Relaxed structures: CsMg4As3

In CsMg4As3, a fraction x of the Cs atoms was replaced by Rb. Every composition used one cell of 24 atoms with 3 of these sites, and the atoms and the lattice relaxed.

CsMg4As3 (P4/mmm), relaxed in HSE06 (VASP):
{"group": "P4/mmm", "cell": {"a": 4.47, "c": 10.846}, "sites": [["As", "1b", 0, 0, 0.5], ["As", "2h", 0.5, 0.5, 0.2213], ["Cs", "1a", 0, 0, 0], ["Mg", "4i", 0, 0.5, 0.3449]]}

CsMg4As3 (P4/mmm), relaxed in PBEsol (VASP):
{"group": "P4/mmm", "cell": {"a": 4.456, "c": 10.659}, "sites": [["As", "1b", 0, 0, 0.5], ["As", "2h", 0.5, 0.5, 0.2139], ["Cs", "1a", 0, 0, 0], ["Mg", "4i", 0, 0.5, 0.3422]]}

CsMg4As3 (P4/mmm), relaxed in TM (VASP):
{"group": "P4/mmm", "cell": {"a": 4.432, "c": 10.642}, "sites": [["As", "1b", 0, 0, 0.5], ["As", "2h", 0.5, 0.5, 0.2142], ["Cs", "1a", 0, 0, 0], ["Mg", "4i", 0, 0.5, 0.3428]]}

Cs2RbMg12As9 (Cmmm), relaxed in r2SCAN (VASP):
{"group": "Cmmm", "cell": {"a": 6.312, "b": 18.934, "c": 10.74}, "sites": [["As", "2d", 0, 0, 0.5], ["As", "4j", 0, 0.3332, 0.5], ["As", "4l", 0, 0.5, 0.2186], ["As", "8n", 0, 0.1663, 0.2191], ["Cs", "4i", 0, 0.3334, 0], ["Mg", "8m", 0.25, 0.25, 0.3435], ["Mg", "16r", 0.25, 0.4167, 0.3435], ["Rb", "2a", 0, 0, 0]]}

CsRb2Mg12As9 (Cmmm), relaxed in PBEsol (VASP):
{"group": "Cmmm", "cell": {"a": 6.285, "b": 18.853, "c": 10.517}, "sites": [["As", "2d", 0, 0, 0.5], ["As", "4j", 0, 0.3335, 0.5], ["As", "4l", 0, 0.5, 0.2092], ["As", "8n", 0, 0.167, 0.2089], ["Cs", "2a", 0, 0, 0], ["Mg", "8m", 0.25, 0.25, 0.34], ["Mg", "16r", 0.25, 0.0834, 0.3398], ["Rb", "4i", 0, 0.3327, 0]]}

CsRb2Mg12As9 (Cmmm), relaxed in r2SCAN (VASP):
{"group": "Cmmm", "cell": {"a": 6.302, "b": 18.904, "c": 10.65}, "sites": [["As", "2d", 0, 0, 0.5], ["As", "4j", 0, 0.3334, 0.5], ["As", "4l", 0, 0.5, 0.2163], ["As", "8n", 0, 0.167, 0.2158], ["Cs", "2a", 0, 0, 0], ["Mg", "8m", 0.25, 0.25, 0.3421], ["Mg", "16r", 0.25, 0.0834, 0.342], ["Rb", "4i", 0, 0.3328, 0]]}
